Relaxed surfaces of In (Pmmm)

Miller indices refer to the conventional cell with roughly a = 3.2 Å, b = 12.9 Å, c = 38.5 Å. A slab's termination, or an adsorbate's site, needn't be the most stable one. Unless it was free, the lattice is the bulk crystal's, which may come from another functional.

A (023) slab (In171), relaxed in r2SCAN+rVV10 with the first 67 atoms held:
171
Lattice="3.1468 0 0 0 86.1646 0 0 0 35.3375" pbc="T T F"
In 0 22.469 14.271
In 1.573 25.459 14.555
In 1.573 68.545 14.553
In 0 28.465 14.836
In 1.573 51.622 14.757
In 0 71.547 14.836
In 1.573 5.308 14.915
In 1.573 31.47 15.116
In 1.573 74.549 15.119
In 0 34.46 15.401
In 0 77.553 15.424
In 1.573 37.47 15.663
In 1.573 80.606 15.678
In 0 11.826 15.949
In 0 83.645 15.942
In 0 40.397 16.023
In 1.573 0.555 16.135
In 1.573 48.951 16.062
In 1.573 14.886 16.176
In 0 54.413 16.191
In 1.573 43.403 16.276
In 1.573 57.712 16.275
In 0 46.31 16.532
In 0 60.823 16.528
In 0 17.772 16.592
In 0 3.315 16.71
In 1.573 20.795 16.836
In 1.573 63.898 16.784
In 0 23.803 17.114
In 0 66.889 17.112
In 1.573 26.84 17.379
In 1.573 69.926 17.379
In 0 29.85 17.67
In 0 51.39 17.669
In 0 72.931 17.668
In 1.573 32.855 17.959
In 1.573 75.941 17.958
In 0 35.891 18.225
In 0 78.978 18.223
In 1.573 81.986 18.502
In 0 13.301 18.627
In 1.573 38.883 18.553
In 0 85.009 18.745
In 0 41.958 18.809
In 0 56.471 18.806
In 1.573 45.069 19.063
In 0 48.368 19.146
In 1.573 59.378 19.062
In 1.573 1.731 19.161
In 1.573 16.061 19.203
In 1.573 53.83 19.275
In 0 62.383 19.315
In 0 4.79 19.388
In 0 19.136 19.396
In 1.573 22.175 19.659
In 1.573 65.311 19.674
In 0 25.228 19.914
In 0 68.321 19.937
In 1.573 28.232 20.218
In 1.573 71.311 20.221
In 1.573 11.309 20.423
In 0 31.234 20.502
In 0 74.316 20.502
In 1.573 51.159 20.58
In 1.573 34.236 20.785
In 1.573 77.322 20.782
In 0 80.311 21.067
In 1.573 76.241 7.46
In 0 79.192 7.645
In 1.573 82.134 7.995
In 0 85.088 8.311
In 0 68.655 9.235
In 1.573 71.525 9.486
In 0 74.419 9.686
In 1.573 77.652 10.21
In 0 9.134 10.303
In 0 80.63 10.48
In 1.573 11.91 10.773
In 1.573 83.736 10.805
In 0 0.784 10.866
In 0 14.864 10.874
In 1.573 17.901 11.112
In 0 20.881 11.502
In 0 64.188 11.488
In 1.573 67.056 11.633
In 1.573 23.873 11.689
In 1.573 4.29 11.762
In 0 26.909 11.995
In 0 70.074 12.07
In 1.573 29.921 12.258
In 1.573 73.074 12.298
In 1.573 7.298 12.452
In 0 32.888 12.529
In 0 76.043 12.564
In 1.573 35.856 12.792
In 1.573 79.148 12.945
In 0 38.852 13.067
In 0 53.942 13.135
In 0 82.213 13.194
In 0 10.193 13.306
In 1.573 56.734 13.441
In 1.573 85.4 13.392
In 1.573 13.343 13.503
In 1.573 41.788 13.465
In 0 2.263 13.683
In 0 16.437 13.656
In 0 59.595 13.678
In 0 44.782 13.769
In 1.573 62.507 13.884
In 1.573 19.378 14.04
In 0 65.579 14.293
In 0 8.043 15.542
In 1.573 9.688 17.766
In 1.573 7.631 19.986
In 0 37.186 21.011
In 1.573 83.358 21.323
In 1.573 40.319 21.433
In 0 43.28 21.604
In 0 57.898 21.608
In 0 0.104 21.714
In 0 14.135 21.68
In 1.573 46.173 21.841
In 1.573 60.956 21.808
In 1.573 3.097 21.958
In 1.573 17.134 22.09
In 0 20.416 22.161
In 0 63.909 22.217
In 0 5.995 22.334
In 0 48.932 22.257
In 0 9.333 22.376
In 1.573 23.553 22.413
In 1.573 66.856 22.503
In 0 26.618 22.784
In 0 69.84 22.756
In 1.573 29.599 23.01
In 1.573 72.837 23.015
In 0 75.844 23.297
In 0 32.685 23.435
In 1.573 78.86 23.577
In 1.573 35.592 23.654
In 0 38.5 23.772
In 0 81.888 23.84
In 1.573 84.821 24.237
In 1.573 13.216 24.273
In 0 59.581 24.305
In 0 1.563 24.557
In 1.573 19.039 24.629
In 1.573 62.462 24.746
In 0 15.937 24.783
In 1.573 4.462 24.855
In 0 22.087 24.891
In 0 7.424 24.991
In 1.573 10.35 25.038
In 0 65.416 25.107
In 1.573 25.055 25.195
In 1.573 68.399 25.329
In 0 71.406 25.596
In 0 28.138 25.668
In 1.573 31.018 25.802
In 1.573 74.391 25.847
In 0 77.409 26.126
In 1.573 80.426 26.383
In 0 83.392 26.778
In 1.573 0.152 27.165
In 0 17.787 27.252
In 1.573 20.679 27.436
In 0 3.12 27.461
In 1.573 6.105 27.637
In 0 9.069 27.633
In 0 23.56 27.761
In 1.573 26.46 28.009

A (023) slab (In114), relaxed in r2SCAN+rVV10 with the first 46 atoms held:
114
Lattice="3.1468 0 0 0 86.1646 0 0 0 25.8292" pbc="T T F"
In 1.573 36.134 10.915
In 0 53.614 11.04
In 1.573 79.196 10.966
In 0 10.619 11.219
In 0 39.157 11.158
In 0 82.271 11.222
In 1.573 13.527 11.475
In 1.573 85.382 11.476
In 0 2.516 11.559
In 1.573 42.044 11.574
In 1.573 56.374 11.616
In 1.573 7.978 11.688
In 0 16.532 11.728
In 0 45.103 11.801
In 0 59.449 11.809
In 1.573 19.459 12.087
In 1.573 62.488 12.072
In 0 22.469 12.35
In 0 65.541 12.326
In 1.573 25.459 12.634
In 1.573 68.545 12.631
In 1.573 51.622 12.836
In 0 28.465 12.915
In 0 71.547 12.915
In 1.573 5.308 12.993
In 1.573 31.47 13.195
In 1.573 74.549 13.198
In 0 34.46 13.48
In 0 77.553 13.503
In 1.573 37.47 13.742
In 1.573 80.606 13.757
In 0 11.826 14.028
In 0 83.645 14.021
In 0 40.397 14.101
In 1.573 48.951 14.141
In 1.573 0.555 14.213
In 1.573 14.886 14.255
In 0 54.413 14.27
In 1.573 43.403 14.355
In 1.573 57.712 14.353
In 0 46.31 14.611
In 0 60.823 14.607
In 0 17.772 14.671
In 0 3.315 14.789
In 1.573 20.795 14.915
In 1.573 63.898 14.863
In 1.573 6.075 7.138
In 0 68.783 7.295
In 1.573 28.627 7.617
In 1.573 71.662 7.595
In 0 31.513 7.916
In 0 74.629 7.901
In 0 53.042 8.069
In 1.573 34.469 8.185
In 1.573 77.628 8.201
In 1.573 3.2 8.273
In 0 37.568 8.383
In 1.573 55.715 8.545
In 0 80.692 8.471
In 1.573 11.544 8.551
In 0 8.466 8.724
In 1.573 40.595 8.663
In 1.573 83.747 8.693
In 0 0.503 8.93
In 0 14.681 8.912
In 0 58.352 9.001
In 0 43.513 9.126
In 1.573 17.823 9.217
In 1.573 61.206 9.244
In 0 64.168 9.534
In 0 20.905 9.578
In 1.573 67.107 9.655
In 1.573 23.925 9.822
In 0 26.885 9.968
In 0 5.405 10.086
In 0 70.104 10.156
In 1.573 73.11 10.426
In 1.573 29.946 10.458
In 0 32.996 10.722
In 0 76.15 10.726
In 0 23.961 15.097
In 0 66.862 15.146
In 1.573 27.007 15.427
In 1.573 69.848 15.369
In 0 29.979 15.671
In 0 51.514 15.755
In 0 72.955 15.806
In 1.573 75.972 15.999
In 1.573 33.071 16.106
In 0 36.023 16.266
In 0 79.019 16.26
In 1.573 39.076 16.616
In 1.573 82.067 16.558
In 0 13.432 16.697
In 0 85.028 16.762
In 0 42.206 16.903
In 0 56.319 16.883
In 0 48.442 17.099
In 1.573 59.256 17.135
In 1.573 16.357 17.172
In 1.573 1.518 17.333
In 1.573 45.387 17.286
In 0 19.367 17.444
In 0 62.349 17.374
In 1.573 22.493 17.589
In 1.573 53.649 17.635
In 0 4.23 17.695
In 1.573 65.34 17.726
In 0 25.487 17.946
In 0 68.254 17.979
In 1.573 71.148 18.16
In 1.573 28.453 18.267
In 0 31.359 18.465
In 1.573 50.773 18.721

A (034) slab (In171), relaxed in r2SCAN+rVV10 with the first 64 atoms held:
171
Lattice="3.1468 0 0 0 126.6044 0 0 0 26.0415" pbc="T T F"
In 1.573 113.407 10.882
In 1.573 65.603 11.026
In 1.573 12.417 11.085
In 1.573 17.97 11.12
In 0 85.222 11.091
In 0 37.587 11.159
In 0 116.394 11.299
In 0 68.595 11.439
In 0 20.961 11.508
In 1.573 88.213 11.478
In 1.573 93.765 11.513
In 1.573 40.58 11.572
In 1.573 119.38 11.716
In 1.573 71.617 11.84
In 0 91.106 11.864
In 0 99.216 11.887
In 1.573 23.869 11.998
In 0 43.589 11.951
In 1.573 102.508 12.117
In 0 122.368 12.156
In 1.573 9.691 12.27
In 0 74.611 12.264
In 0 26.864 12.394
In 1.573 46.454 12.496
In 0 58.037 12.48
In 0 105.604 12.51
In 1.573 125.406 12.546
In 1.573 77.6 12.687
In 1.573 29.839 12.812
In 0 1.826 12.945
In 0 49.5 12.86
In 1.573 108.665 12.904
In 0 80.622 13.089
In 0 32.828 13.227
In 1.573 60.768 13.179
In 0 96.13 13.227
In 1.573 4.889 13.276
In 0 111.639 13.365
In 0 63.831 13.509
In 0 16.157 13.595
In 1.573 35.818 13.642
In 1.573 83.596 13.551
In 1.573 114.661 13.767
In 1.573 66.855 13.908
In 0 86.657 13.944
In 0 7.62 13.974
In 1.573 19.203 13.958
In 0 38.792 14.06
In 1.573 55.966 14.185
In 0 117.65 14.19
In 0 69.893 14.299
In 1.573 89.753 14.337
In 0 22.068 14.503
In 1.573 41.788 14.457
In 0 93.045 14.568
In 0 101.155 14.59
In 1.573 120.644 14.615
In 1.573 72.881 14.738
In 1.573 25.077 14.882
In 0 44.696 14.947
In 1.573 98.496 14.941
In 1.573 104.048 14.976
In 0 123.666 15.015
In 0 75.867 15.155
In 1.573 58.761 7.208
In 1.573 106.257 7.247
In 0 30.324 7.486
In 0 61.582 7.534
In 0 109.104 7.618
In 1.573 2.118 7.815
In 1.573 80.984 7.838
In 0 4.949 7.931
In 1.573 7.711 7.856
In 1.573 33.164 7.895
In 1.573 112.035 7.97
In 1.573 64.323 8.081
In 0 13.087 8.178
In 1.573 16.149 8.244
In 0 83.873 8.205
In 0 36.091 8.296
In 0 115.012 8.434
In 0 19.348 8.631
In 0 67.197 8.556
In 1.573 86.792 8.582
In 1.573 39.114 8.693
In 0 98.839 8.721
In 1.573 118.03 8.855
In 1.573 70.217 8.983
In 0 89.751 9.036
In 1.573 22.504 9.082
In 0 42.142 9.114
In 0 10.107 9.237
In 1.573 101.558 9.284
In 0 121.049 9.276
In 0 73.216 9.403
In 0 25.542 9.54
In 1.573 45.217 9.512
In 0 104.417 9.535
In 0 57.07 9.585
In 1.573 124.04 9.707
In 1.573 28.517 9.767
In 1.573 76.216 9.809
In 0 48.109 10.022
In 0 0.431 10.108
In 1.573 59.954 10.133
In 0 79.173 10.106
In 1.573 107.415 10.139
In 1.573 96.573 10.336
In 0 31.526 10.381
In 1.573 3.714 10.548
In 0 110.435 10.476
In 1.573 51.091 10.609
In 0 62.706 10.614
In 0 6.913 10.742
In 1.573 82.241 10.708
In 1.573 34.531 10.804
In 0 15.06 10.852
In 1.573 53.028 13.182
In 1.573 47.979 15.173
In 1.573 0.095 15.302
In 0 28.073 15.332
In 0 107.085 15.294
In 0 58.91 15.42
In 0 51.287 15.457
In 1.573 78.911 15.521
In 0 3.234 15.731
In 1.573 31.015 15.716
In 0 81.874 15.91
In 0 34.002 15.981
In 1.573 110.073 15.96
In 1.573 95.708 16.115
In 1.573 61.9 16.175
In 0 113.017 16.233
In 1.573 17.027 16.275
In 0 65.005 16.347
In 0 54.316 16.494
In 1.573 84.953 16.485
In 1.573 37.232 16.596
In 1.573 116.039 16.629
In 1.573 68.19 16.716
In 1.573 5.843 16.81
In 0 8.602 16.817
In 0 19.925 16.826
In 0 87.891 16.793
In 0 40.232 16.896
In 0 119.042 17.049
In 0 71.212 17.162
In 1.573 90.755 17.16
In 1.573 22.947 17.281
In 1.573 43.252 17.384
In 1.573 56.98 17.512
In 0 102.512 17.466
In 1.573 122.084 17.474
In 1.573 74.264 17.61
In 0 25.939 17.726
In 0 46.544 17.652
In 0 93.457 17.738
In 1.573 49.524 17.834
In 1.573 105.452 17.79
In 0 125.116 17.847
In 0 77.279 18.02
In 1.573 1.391 18.086
In 1.573 28.88 18.243
In 0 108.274 18.254
In 0 59.851 18.374
In 1.573 80.179 18.428
In 0 31.802 18.532
In 1.573 34.769 18.634
In 0 52.173 18.629
In 0 83.064 18.758
In 0 4.043 18.991

A (035) slab (In171), relaxed in r2SCAN+rVV10 with the first 77 atoms held:
171
Lattice="3.1468 0 0 0 132.1378 0 0 0 27.6312" pbc="T T F"
In 0 131.73 11.339
In 0 25.941 11.382
In 1.573 2.609 11.489
In 1.573 28.988 11.515
In 0 5.64 11.602
In 0 32.049 11.638
In 1.573 35.064 11.814
In 1.573 8.541 11.894
In 0 64.543 11.947
In 0 11.608 11.99
In 0 38.075 11.968
In 1.573 67.609 12.042
In 0 104.144 11.968
In 1.573 41.087 12.123
In 0 44.101 12.298
In 0 70.51 12.334
In 1.573 47.162 12.422
In 1.573 73.541 12.448
In 0 50.21 12.555
In 1.573 53.29 12.615
In 0 76.558 12.597
In 1.573 18.165 12.744
In 1.573 79.603 12.732
In 0 82.623 12.893
In 0 109.269 12.886
In 1.573 112.184 13.017
In 0 56.071 13.072
In 1.573 85.638 13.053
In 0 115.197 13.142
In 0 88.683 13.189
In 1.573 91.686 13.388
In 1.573 118.137 13.375
In 0 94.769 13.512
In 1.573 106.65 13.469
In 0 121.156 13.508
In 1.573 97.888 13.632
In 0 101.188 13.574
In 1.573 124.156 13.664
In 0 127.17 13.816
In 1.573 24.315 13.999
In 1.573 130.185 13.967
In 0 1.046 14.123
In 0 21.015 14.057
In 0 27.433 14.119
In 1.573 15.552 14.163
In 1.573 30.517 14.243
In 1.573 4.065 14.256
In 0 33.52 14.442
In 0 7.005 14.49
In 1.573 10.018 14.614
In 1.573 36.565 14.578
In 0 66.131 14.559
In 0 12.934 14.745
In 0 39.579 14.738
In 1.573 42.599 14.899
In 1.573 104.038 14.887
In 0 45.645 15.034
In 1.573 68.913 15.016
In 0 71.993 15.077
In 1.573 48.662 15.183
In 1.573 75.04 15.21
In 0 51.693 15.297
In 0 78.101 15.333
In 1.573 81.116 15.509
In 1.573 54.594 15.589
In 0 110.595 15.641
In 0 18.059 15.663
In 0 57.66 15.685
In 0 84.128 15.663
In 1.573 113.661 15.737
In 1.573 87.139 15.817
In 0 90.154 15.993
In 0 116.562 16.029
In 1.573 93.215 16.116
In 1.573 119.593 16.143
In 0 96.262 16.249
In 0 122.61 16.292
In 0 106.207 6.535
In 0 18.958 7.784
In 0 111.527 7.796
In 1.573 108.617 7.896
In 1.573 21.665 8.204
In 1.573 27.285 8.771
In 1.573 104.636 8.841
In 0 24.289 8.863
In 0 97.442 8.904
In 0 30.346 8.954
In 1.573 33.393 9.074
In 0 63.074 9.074
In 0 36.41 9.238
In 1.573 65.955 9.334
In 1.573 39.424 9.39
In 0 68.881 9.461
In 0 42.436 9.553
In 1.573 45.474 9.728
In 1.573 71.858 9.752
In 0 48.546 9.856
In 0 74.896 9.851
In 1.573 51.627 9.955
In 1.573 77.894 10.021
In 0 54.789 10.134
In 0 80.875 10.14
In 1.573 101.949 10.167
In 1.573 83.848 10.292
In 0 113.445 10.297
In 0 107.042 10.374
In 1.573 110.362 10.42
In 0 86.861 10.454
In 1.573 116.367 10.498
In 0 58.041 10.649
In 1.573 89.849 10.565
In 0 19.938 10.678
In 0 92.749 10.751
In 0 119.365 10.765
In 1.573 95.572 10.882
In 1.573 122.381 10.917
In 0 125.478 11.083
In 0 99.354 11.158
In 1.573 128.594 11.256
In 1.573 22.645 11.436
In 1.573 61.721 11.584
In 1.573 59.218 13.232
In 1.573 63.199 14.506
In 1.573 60.572 16.008
In 1.573 99.334 16.257
In 1.573 125.782 16.331
In 0 128.861 16.5
In 0 23.194 16.621
In 1.573 131.95 16.63
In 1.573 26.146 16.711
In 0 2.915 16.782
In 0 29.161 16.807
In 0 102.118 16.866
In 1.573 5.984 17.042
In 1.573 32.173 17.01
In 0 35.228 17.15
In 0 9.063 17.201
In 1.573 20.459 17.238
In 1.573 12.092 17.295
In 0 15.277 17.318
In 1.573 38.27 17.316
In 0 67.464 17.433
In 0 41.284 17.479
In 1.573 44.3 17.618
In 1.573 70.602 17.684
In 0 47.307 17.77
In 0 73.647 17.776
In 1.573 50.299 17.896
In 1.573 76.717 17.892
In 0 79.758 18.085
In 0 53.266 18.163
In 1.573 56.254 18.275
In 1.573 82.805 18.253
In 0 85.794 18.41
In 0 59.147 18.484
In 1.573 88.774 18.57
In 1.573 17.822 18.726
In 0 91.83 18.712
In 1.573 121.374 18.782
In 1.573 94.876 18.856
In 0 97.769 18.946
In 0 124.466 18.898
In 1.573 127.493 19.043
In 1.573 100.584 19.218
In 0 130.609 19.176
In 1.573 1.538 19.305
In 0 4.584 19.533
In 1.573 7.709 19.75
In 0 10.753 19.932
In 1.573 13.704 19.86
In 0 16.23 21.018

A (037) slab (In228), relaxed in r2SCAN+rVV10 with the first 89 atoms held:
228
Lattice="3.1468 0 0 0 145.8711 0 0 0 28.1321" pbc="T T F"
In 1.573 11.182 11.494
In 0 14 11.523
In 1.573 26.988 11.492
In 0 92.02 11.493
In 1.573 130.964 11.598
In 0 50.072 11.699
In 1.573 89.018 11.802
In 0 8.128 11.902
In 0 112.382 11.856
In 0 127.951 11.946
In 1.573 47.041 12.029
In 1.573 66.276 12.065
In 0 86.03 12.103
In 1.573 125.039 12.098
In 1.573 5.096 12.234
In 0 44.032 12.329
In 1.573 83.025 12.43
In 1.573 109.129 12.415
In 0 121.994 12.47
In 0 2.052 12.577
In 1.573 41.028 12.629
In 0 80.084 12.646
In 1.573 115.399 12.721
In 0 106.029 12.77
In 1.573 144.916 12.861
In 0 37.998 12.958
In 0 63.776 13.038
In 1.573 77.087 12.982
In 1.573 102.962 13.116
In 1.573 35 13.217
In 0 68.981 13.167
In 0 141.916 13.167
In 0 74.186 13.295
In 1.573 60.875 13.352
In 0 99.964 13.376
In 1.573 138.916 13.472
In 1.573 22.563 13.612
In 0 31.933 13.563
In 0 57.877 13.687
In 1.573 96.933 13.704
In 0 135.91 13.756
In 0 15.968 13.863
In 1.573 28.832 13.918
In 1.573 54.936 13.903
In 0 93.93 14.004
In 1.573 132.866 14.099
In 1.573 12.923 14.235
In 0 51.932 14.23
In 1.573 71.686 14.269
In 1.573 90.92 14.304
In 0 10.01 14.387
In 0 129.834 14.431
In 0 25.58 14.477
In 1.573 48.944 14.531
In 0 87.89 14.634
In 1.573 6.998 14.735
In 0 45.941 14.84
In 1.573 110.974 14.841
In 0 123.961 14.81
In 1.573 126.78 14.839
In 1.573 84.885 14.945
In 0 113.792 14.869
In 0 3.993 15.046
In 1.573 42.939 15.148
In 0 66.303 15.203
In 0 107.92 15.249
In 0 81.872 15.293
In 1.573 0.962 15.376
In 1.573 20.197 15.411
In 0 39.951 15.45
In 1.573 78.96 15.445
In 1.573 104.888 15.58
In 0 143.824 15.676
In 1.573 36.946 15.777
In 1.573 63.05 15.762
In 0 75.915 15.816
In 0 101.844 15.924
In 0 34.005 15.993
In 1.573 140.82 15.976
In 0 59.95 16.117
In 1.573 69.32 16.068
In 1.573 98.837 16.208
In 1.573 31.008 16.328
In 0 137.79 16.304
In 0 17.697 16.385
In 0 22.902 16.513
In 1.573 56.883 16.463
In 0 95.837 16.513
In 1.573 134.792 16.564
In 0 40.181 7.417
In 0 107.73 7.375
In 1.573 120.506 7.368
In 1.573 37.321 7.574
In 1.573 104.785 7.578
In 0 143.396 7.6
In 0 101.841 7.712
In 0 34.474 7.786
In 1.573 140.525 7.843
In 1.573 31.711 7.936
In 0 70.149 7.904
In 0 75.736 7.949
In 1.573 98.841 8.049
In 0 137.652 8.082
In 0 59.722 8.219
In 1.573 56.834 8.315
In 0 117.658 8.3
In 0 29.011 8.366
In 1.573 72.879 8.381
In 0 95.906 8.378
In 1.573 134.752 8.357
In 0 23.615 8.455
In 1.573 26.341 8.528
In 0 53.901 8.503
In 1.573 92.958 8.624
In 0 10.567 8.72
In 0 131.827 8.709
In 1.573 13.364 8.765
In 1.573 50.947 8.84
In 1.573 112.546 8.767
In 0 89.983 8.991
In 1.573 7.861 9.1
In 1.573 128.954 9.117
In 0 48.027 9.192
In 1.573 86.982 9.278
In 0 126.084 9.276
In 0 5.118 9.356
In 1.573 45.08 9.484
In 1.573 123.143 9.474
In 0 83.959 9.633
In 0 109.901 9.623
In 0 42.192 9.737
In 1.573 2.381 9.772
In 0 115.088 9.846
In 1.573 80.963 9.856
In 0 145.468 9.944
In 0 78.009 10.086
In 1.573 106.848 10.112
In 0 120.272 10.131
In 1.573 39.104 10.204
In 1.573 68.75 10.295
In 0 103.822 10.343
In 0 36.097 10.427
In 1.573 142.569 10.421
In 0 61.838 10.569
In 1.573 100.885 10.558
In 1.573 33.082 10.717
In 1.573 74.893 10.703
In 0 139.665 10.673
In 1.573 58.806 10.944
In 0 97.913 10.917
In 1.573 136.765 10.935
In 0 55.878 11.103
In 0 71.647 11.12
In 0 30.069 11.165
In 1.573 94.936 11.2
In 0 133.866 11.245
In 0 24.19 11.414
In 1.573 52.973 11.369
In 1.573 117.984 11.427
In 1.573 14.874 16.724
In 0 28.007 16.726
In 0 53.959 16.732
In 1.573 92.94 16.856
In 0 131.768 16.901
In 1.573 50.977 17.002
In 0 116.018 16.964
In 0 11.974 17.088
In 0 90.046 17.103
In 1.573 9.102 17.182
In 1.573 122.817 17.201
In 1.573 128.691 17.231
In 0 47.967 17.333
In 1.573 87.089 17.329
In 0 6.07 17.405
In 0 110.149 17.505
In 1.573 45 17.626
In 1.573 113.09 17.635
In 1.573 25.451 17.81
In 1.573 2.96 17.942
In 0 41.987 17.858
In 0 84.109 17.852
In 0 67.347 18.107
In 1.573 81.287 18.146
In 1.573 106.698 18.128
In 0 125.622 18.069
In 0 78.488 18.199
In 0 145.831 18.19
In 1.573 38.893 18.353
In 1.573 64.565 18.351
In 0 103.805 18.433
In 0 20.227 18.458
In 1.573 142.843 18.494
In 0 35.961 18.593
In 1.573 75.688 18.593
In 0 61.73 18.666
In 1.573 33.01 18.835
In 1.573 100.845 18.777
In 0 139.861 18.796
In 1.573 58.837 18.973
In 0 97.918 19.019
In 0 30.079 19.07
In 1.573 120.465 19.066
In 1.573 136.855 19.122
In 1.573 17.264 19.217
In 0 55.906 19.312
In 1.573 95.004 19.395
In 0 117.756 19.424
In 0 133.931 19.382
In 1.573 22.887 19.531
In 0 14.203 19.56
In 1.573 52.933 19.555
In 0 92.046 19.725
In 1.573 131.031 19.748
In 0 49.981 19.835
In 0 8.254 19.921
In 1.573 11.206 19.902
In 1.573 89.158 19.903
In 1.573 5.324 20.12
In 0 86.286 20.115
In 1.573 109.085 20.074
In 1.573 115.002 20.076
In 0 128.184 20.054
In 1.573 47.006 20.169
In 0 123.084 20.179
In 0 44.028 20.402
In 0 111.988 20.359
In 1.573 41.098 20.594
In 1.573 125.65 21.251

A (010) slab (In57), relaxed in r2SCAN+rVV10 with the first 15 atoms held:
57
Lattice="3.1468 0 0 0 38.706 0 0 0 25.5071" pbc="T T F"
In 1.573 6.292 11.946
In 1.573 32.414 11.946
In 1.573 11.584 11.994
In 1.573 16.776 11.994
In 1.573 21.93 11.994
In 1.573 27.122 11.994
In 1.573 1.486 12.937
In 1.573 37.22 12.937
In 0 8.975 13.54
In 0 29.731 13.54
In 0 14.215 13.563
In 0 19.353 13.577
In 0 24.491 13.563
In 0 4.065 13.675
In 0 34.641 13.675
In 0 9.173 7.221
In 0 14.229 7.243
In 0 24.477 7.243
In 0 29.533 7.221
In 0 19.353 7.409
In 0 4.339 7.761
In 0 34.367 7.761
In 1.573 1.546 7.852
In 1.573 37.16 7.852
In 1.573 11.698 8.633
In 1.573 27.008 8.633
In 1.573 16.728 8.727
In 1.573 21.978 8.727
In 1.573 6.847 8.91
In 1.573 31.859 8.91
In 0 0 10.339
In 0 9.227 10.444
In 0 14.156 10.432
In 0 24.55 10.432
In 0 29.479 10.444
In 0 19.353 10.498
In 0 3.205 10.574
In 0 35.501 10.574
In 1.573 11.61 15.065
In 1.573 16.818 15.095
In 1.573 21.888 15.095
In 1.573 27.096 15.065
In 1.573 6.751 15.168
In 1.573 31.955 15.168
In 0 4.345 16.739
In 0 34.361 16.739
In 0 14.231 16.769
In 0 24.475 16.769
In 0 9.233 16.886
In 0 19.353 16.872
In 0 29.473 16.886
In 1.573 11.755 18.243
In 1.573 16.772 18.221
In 1.573 21.934 18.221
In 1.573 26.951 18.243
In 1.573 6.761 18.342
In 1.573 31.945 18.342

A (010) slab (In57), relaxed in r2SCAN+rVV10 with the first 23 atoms held:
57
Lattice="3.1468 0 0 0 38.706 0 0 0 26.9528" pbc="T T F"
In 0 0 11.868
In 0 3.364 11.868
In 0 8.969 11.868
In 0 14.164 11.868
In 0 19.353 11.868
In 0 24.542 11.868
In 0 29.737 11.868
In 0 35.342 11.868
In 1.573 6.292 13.392
In 1.573 11.584 13.439
In 1.573 16.776 13.44
In 1.573 21.93 13.44
In 1.573 27.122 13.439
In 1.573 32.414 13.392
In 1.573 1.486 14.383
In 1.573 37.22 14.383
In 0 8.975 14.986
In 0 14.215 15.008
In 0 19.353 15.022
In 0 24.491 15.008
In 0 29.731 14.986
In 0 4.065 15.121
In 0 34.641 15.121
In 1.573 27.07 7.22
In 0 4.24 8.671
In 0 8.948 8.724
In 0 14.095 8.721
In 0 24.552 8.722
In 0 29.637 8.668
In 0 19.305 8.776
In 0 34.485 8.773
In 1.573 1.57 9.424
In 1.573 37.199 9.396
In 1.573 16.667 10.124
In 1.573 21.942 10.118
In 1.573 11.535 10.152
In 1.573 6.484 10.308
In 1.573 32.143 10.253
In 1.573 27.147 10.352
In 1.573 11.625 16.526
In 1.573 16.799 16.547
In 1.573 21.89 16.542
In 1.573 6.783 16.628
In 1.573 32.022 16.572
In 1.573 27.001 16.69
In 0 4.407 18.183
In 0 14.241 18.236
In 0 24.398 18.185
In 0 29.449 18.164
In 0 34.374 18.227
In 0 9.261 18.342
In 0 19.322 18.289
In 1.573 11.78 19.727
In 1.573 16.77 19.69
In 1.573 21.88 19.677
In 1.573 31.868 19.722
In 1.573 6.8 19.833
